Relaxed surfaces of Pb2F2Te (I4/mmm)

Miller indices refer to the conventional cell with roughly a = 4.0 Å, c = 13.6 Å. A slab's termination, or an adsorbate's site, needn't be the most stable one. Unless it was free, the lattice is the bulk crystal's, which may come from another functional.

A (001) slab (8 F, 8 Pb and 4 Te atoms), relaxed in r2SCAN+rVV10:
20
Lattice="4.104 0 0 0 8.2081 0 0 0 27.6247" pbc="T T F"
Te 0 0 7.449
Pb 2.052 1.819 8.96
Pb 2.052 6.389 8.96
F 2.052 0 10.482
F 0 2.004 10.502
F 2.052 4.104 10.473
F 0 6.204 10.502
Pb 0 4.104 11.815
Pb 0 0 12.14
Te 2.052 2.052 13.812
Te 2.052 6.156 13.812
Pb 0 4.104 15.484
Pb 0 0 15.81
F 0 2.1 17.122
F 2.052 4.104 17.143
F 0 6.108 17.122
F 2.052 0 17.152
Pb 2.052 2.285 18.664
Pb 2.052 5.923 18.664
Te 0 4.104 20.175

A (001) slab with F4Pb2 beyond the crystal's formula (8 F, 6 Pb and 2 Te atoms), relaxed in r2SCAN+rVV10:
16
Lattice="5.804 0 0 0 5.804 0 0 0 23.9709" pbc="T T F"
Pb 0 0 7.51
F 1.355 1.355 8.673
F 4.449 1.355 8.673
F 1.355 4.449 8.673
F 4.449 4.449 8.673
Pb 2.902 0 10.148
Pb 0 2.902 10.148
Te 0 0 11.985
Te 2.902 2.902 11.985
Pb 2.902 0 13.823
Pb 0 2.902 13.823
F 1.355 1.355 15.298
F 4.449 1.355 15.298
F 1.355 4.449 15.298
F 4.449 4.449 15.298
Pb 0 0 16.46
